Relaxed structures from a DFT study of SiMe2Cl2 adsorbed on Si(100)-(2×1), with one H on each dimer atom

They can include metastable forms and reference structures, such as a clean host or a free molecule. Learned potentials proposed many of the starting structures, and made any amorphous part.

A slab (C2Cl2H30Si57), relaxed in r2SCAN+rVV10 with the first 32 atoms held:
91
Lattice="10.8715 0 0 0 10.8715 0 0 0 31" pbc="T T F"
H 0.806 0.806 5.006
H 6.239 0.804 5
H 1.912 1.912 5.006
H 7.35 1.914 5
H 3.524 3.524 5.006
H 8.957 3.522 5
H 4.63 4.63 5.006
H 10.068 4.632 5
H 0.804 6.239 5
H 6.242 6.242 5.006
H 7.348 7.348 5.006
H 1.914 7.35 5
H 3.522 8.957 5
H 8.959 8.959 5.006
H 4.632 10.068 5
H 10.066 10.066 5.006
Si 0 0 5.928
Si 5.436 0 5.928
Si 2.718 2.718 5.928
Si 8.154 2.718 5.928
Si 0 5.436 5.928
Si 5.436 5.436 5.928
Si 2.718 8.154 5.928
Si 8.154 8.154 5.928
Si 4.077 1.359 7.287
Si 9.513 1.359 7.287
Si 1.359 4.077 7.287
Si 6.795 4.077 7.287
Si 4.077 6.795 7.287
Si 9.513 6.795 7.287
Si 1.359 9.513 7.287
Si 6.795 9.513 7.287
Si 8.132 0.022 8.644
Si 5.458 2.696 8.644
Si 10.849 2.742 8.643
Si 8.178 5.414 8.643
Si 2.694 5.46 8.645
Si 0.025 8.13 8.645
Si 5.412 8.177 8.643
Si 2.74 10.848 8.643
Si 1.359 1.359 9.916
Si 4.076 4.079 9.919
Si 6.795 6.795 9.916
Si 9.515 9.512 9.92
Si 6.795 1.359 10.081
Si 9.519 4.084 10.082
Si 1.359 6.795 10.089
Si 4.071 9.507 10.082
Si 0.004 -0.001 11.234
Si 2.715 2.72 11.233
Si 5.435 5.44 11.233
Si 8.155 8.15 11.233
Si 8.159 2.724 11.473
Si 0.003 5.439 11.496
Si 2.715 8.152 11.496
Si 5.431 10.867 11.473
Si 9.591 1.292 12.713
Si 4 1.427 12.713
Si 1.438 4 12.736
Si 6.728 4.155 12.713
Si 4.155 6.717 12.736
Si 9.436 6.875 12.737
Si 6.863 9.436 12.713
Si 1.28 9.591 12.738
Si 2.213 0.512 13.946
Si 0.506 2.209 13.946
Si 4.949 3.206 13.921
Si 3.253 4.903 13.936
Si 7.644 5.942 13.946
Si 5.947 7.649 13.946
Si 10.338 8.689 13.94
Si 8.641 10.385 13.922
H 2.599 0.152 15.342
H 0.122 2.571 15.342
H 5.324 2.831 15.319
H 2.924 5.232 15.348
H 8.006 5.557 15.342
H 5.587 8.034 15.342
H 8.266 10.761 15.319
H 10.663 8.362 15.353
Cl 0.172 5.616 16.448
Cl 2.549 7.999 16.418
Si 1.396 6.787 17.627
H 3.127 5.068 17.89
H 10.56 8.496 18.044
C 2.527 5.673 18.572
C 0.325 7.87 18.672
H 1.953 5.002 19.213
H 3.204 6.261 19.196
H 10.556 7.265 19.316
H 0.938 8.521 19.298

A slab (C2Cl2H30Si57), relaxed in r2SCAN+rVV10 with the first 32 atoms held:
91
Lattice="10.8715 0 0 0 10.8715 0 0 0 31" pbc="T T F"
H 0.806 0.806 5.006
H 6.239 0.804 5
H 1.912 1.912 5.006
H 7.35 1.914 5
H 3.524 3.524 5.006
H 8.957 3.522 5
H 4.63 4.63 5.006
H 10.068 4.632 5
H 0.804 6.239 5
H 6.242 6.242 5.006
H 7.348 7.348 5.006
H 1.914 7.35 5
H 3.522 8.957 5
H 8.959 8.959 5.006
H 4.632 10.068 5
H 10.066 10.066 5.006
Si 0 0 5.928
Si 5.436 0 5.928
Si 2.718 2.718 5.928
Si 8.154 2.718 5.928
Si 0 5.436 5.928
Si 5.436 5.436 5.928
Si 2.718 8.154 5.928
Si 8.154 8.154 5.928
Si 4.077 1.359 7.287
Si 9.513 1.359 7.287
Si 1.359 4.077 7.287
Si 6.795 4.077 7.287
Si 4.077 6.795 7.287
Si 9.513 6.795 7.287
Si 1.359 9.513 7.287
Si 6.795 9.513 7.287
Si 8.131 0.024 8.643
Si 5.46 2.695 8.643
Si 10.848 2.741 8.645
Si 8.178 5.412 8.645
Si 2.695 5.458 8.643
Si 0.023 8.13 8.643
Si 5.413 8.177 8.644
Si 2.741 10.849 8.645
Si 1.359 1.36 9.92
Si 4.077 4.077 9.916
Si 6.796 6.794 9.919
Si 9.513 9.514 9.915
Si 6.799 1.363 10.083
Si 9.513 4.077 10.087
Si 1.357 6.792 10.083
Si 4.077 9.513 10.084
Si 10.869 0 11.234
Si 2.72 2.72 11.233
Si 5.437 5.433 11.233
Si 8.155 8.157 11.232
Si 5.44 0.004 11.479
Si 8.156 2.719 11.491
Si 0 5.435 11.489
Si 2.716 8.15 11.479
Si 9.589 1.281 12.733
Si 4.008 1.438 12.72
Si 1.438 4 12.731
Si 6.718 4.154 12.732
Si 4.151 6.719 12.719
Si 9.434 6.874 12.726
Si 6.873 9.442 12.721
Si 1.282 9.583 12.719
Si 2.225 0.496 13.931
Si 0.524 2.193 13.936
Si 3.231 4.929 13.945
Si 7.631 5.959 13.935
Si 5.933 7.659 13.935
Si 10.363 8.664 13.945
Si 4.931 3.223 13.951
Si 8.659 10.365 13.951
H 2.598 0.122 15.328
H 0.172 2.537 15.342
H 5.299 2.842 15.346
H 2.858 5.314 15.339
H 7.984 5.611 15.337
H 5.559 8.032 15.331
H 10.744 8.288 15.34
H 8.278 10.735 15.346
H 10.34 5.515 15.878
H 0.659 4.449 16.639
Cl 8.405 2.94 16.725
C 10.724 5.159 16.835
H 0.268 6.012 17.375
Si 9.398 4.362 17.847
Cl 8.018 5.798 18.381
H 10.733 2.752 19.119
C 10.029 3.546 19.379
H 9.212 3.108 19.953
H 10.544 4.273 20.011

A slab (C2Cl2H30Si57), relaxed in r2SCAN+rVV10 with the first 32 atoms held:
91
Lattice="10.8715 0 0 0 10.8715 0 0 0 31" pbc="T T F"
H 0.806 0.806 5.006
H 6.239 0.804 5
H 1.912 1.912 5.006
H 7.35 1.914 5
H 3.524 3.524 5.006
H 8.957 3.522 5
H 4.63 4.63 5.006
H 10.068 4.632 5
H 0.804 6.239 5
H 6.242 6.242 5.006
H 7.348 7.348 5.006
H 1.914 7.35 5
H 3.522 8.957 5
H 8.959 8.959 5.006
H 4.632 10.068 5
H 10.066 10.066 5.006
Si 0 0 5.928
Si 5.436 0 5.928
Si 2.718 2.718 5.928
Si 8.154 2.718 5.928
Si 0 5.436 5.928
Si 5.436 5.436 5.928
Si 2.718 8.154 5.928
Si 8.154 8.154 5.928
Si 4.077 1.359 7.287
Si 9.513 1.359 7.287
Si 1.359 4.077 7.287
Si 6.795 4.077 7.287
Si 4.077 6.795 7.287
Si 9.513 6.795 7.287
Si 1.359 9.513 7.287
Si 6.795 9.513 7.287
Si 8.131 0.023 8.643
Si 5.459 2.695 8.643
Si 10.849 2.74 8.644
Si 8.176 5.414 8.644
Si 2.695 5.46 8.643
Si 0.025 8.131 8.643
Si 5.412 8.177 8.645
Si 2.742 10.848 8.645
Si 1.359 1.357 9.919
Si 4.078 4.079 9.915
Si 6.793 6.795 9.92
Si 9.513 9.513 9.916
Si 6.792 1.356 10.082
Si 9.513 4.078 10.083
Si 1.364 6.799 10.084
Si 4.076 9.511 10.087
Si 2.719 2.721 11.229
Si 5.432 5.437 11.237
Si 8.155 8.155 11.232
Si 0.001 10.868 11.235
Si 8.15 2.715 11.479
Si 0.004 5.441 11.479
Si 2.72 8.154 11.495
Si 5.436 10.869 11.487
Si 9.583 1.282 12.719
Si 4.001 1.439 12.722
Si 1.438 4.008 12.718
Si 6.719 4.149 12.72
Si 4.155 6.717 12.739
Si 9.442 6.874 12.719
Si 6.872 9.434 12.729
Si 1.28 9.586 12.735
Si 2.194 0.527 13.926
Si 0.495 2.226 13.929
Si 4.929 3.226 13.944
Si 7.661 5.931 13.933
Si 5.963 7.63 13.941
Si 8.661 10.366 13.945
Si 3.223 4.926 13.952
Si 10.361 8.659 13.953
H 2.551 0.186 15.331
H 0.126 2.596 15.329
H 5.308 2.845 15.338
H 2.839 5.286 15.348
H 8.038 5.555 15.328
H 5.62 7.98 15.346
H 10.724 8.278 15.348
H 8.284 10.749 15.339
H 4.812 0.125 16.063
Cl 2.892 8.283 16.53
H 5.957 9.829 16.742
C 5.149 10.52 16.986
H 5.549 0.421 17.647
H 1.977 0.449 17.676
Si 3.759 9.64 17.829
C 2.431 10.744 18.484
H 1.651 10.158 18.971
H 2.846 0.568 19.216
Cl 4.544 8.555 19.394

A slab (C2Cl2H30Si57), relaxed in r2SCAN+rVV10 with the first 32 atoms held:
91
Lattice="10.8715 0 0 0 10.8715 0 0 0 31" pbc="T T F"
H 0.806 0.806 5.006
H 6.239 0.804 5
H 1.912 1.912 5.006
H 7.35 1.914 5
H 3.524 3.524 5.006
H 8.957 3.522 5
H 4.63 4.63 5.006
H 10.068 4.632 5
H 0.804 6.239 5
H 6.242 6.242 5.006
H 7.348 7.348 5.006
H 1.914 7.35 5
H 3.522 8.957 5
H 8.959 8.959 5.006
H 4.632 10.068 5
H 10.066 10.066 5.006
Si 0 0 5.928
Si 5.436 0 5.928
Si 2.718 2.718 5.928
Si 8.154 2.718 5.928
Si 0 5.436 5.928
Si 5.436 5.436 5.928
Si 2.718 8.154 5.928
Si 8.154 8.154 5.928
Si 4.077 1.359 7.287
Si 9.513 1.359 7.287
Si 1.359 4.077 7.287
Si 6.795 4.077 7.287
Si 4.077 6.795 7.287
Si 9.513 6.795 7.287
Si 1.359 9.513 7.287
Si 6.795 9.513 7.287
Si 8.13 0.023 8.644
Si 5.457 2.695 8.643
Si 10.849 2.742 8.645
Si 8.179 5.413 8.642
Si 2.694 5.459 8.644
Si 0.023 8.129 8.642
Si 5.413 8.178 8.644
Si 2.741 10.851 8.643
Si 1.36 1.361 9.92
Si 4.074 4.075 9.918
Si 6.799 6.796 9.914
Si 9.512 9.509 9.915
Si 6.793 1.36 10.084
Si 9.513 4.078 10.086
Si 1.357 6.794 10.085
Si 4.077 9.517 10.083
Si 2.715 2.72 11.242
Si 5.441 5.434 11.224
Si 8.155 8.153 11.236
Si 0.001 10.868 11.227
Si 5.434 0.004 11.488
Si 8.152 2.719 11.483
Si 10.87 5.436 11.491
Si 2.716 8.157 11.479
Si 9.59 1.279 12.713
Si 3.999 1.438 12.734
Si 1.429 4.001 12.739
Si 6.715 4.153 12.724
Si 4.157 6.721 12.705
Si 9.434 6.872 12.734
Si 6.871 9.438 12.726
Si 1.284 9.592 12.724
Si 0.499 2.2 13.944
Si 3.233 4.939 13.93
Si 7.637 5.944 13.944
Si 5.936 7.647 13.937
Si 10.365 8.667 13.944
Si 8.661 10.369 13.942
Si 2.209 0.506 13.951
Si 4.928 3.229 13.952
H 2.582 0.124 15.345
H 0.089 2.543 15.333
H 5.307 2.862 15.348
H 2.877 5.365 15.312
H 7.996 5.567 15.342
H 5.549 8.02 15.331
H 10.749 8.299 15.341
H 8.287 10.752 15.336
H 0.345 5.427 15.735
H 10.067 4.415 16.627
C 10.764 5.25 16.714
H 10.197 6.14 16.997
Cl 2.274 3.236 17.436
H 2.871 6.58 17.38
Si 1.184 4.902 17.99
C 2.345 6.307 18.297
H 1.79 7.178 18.65
H 3.084 6.04 19.053
Cl 0.234 4.438 19.756
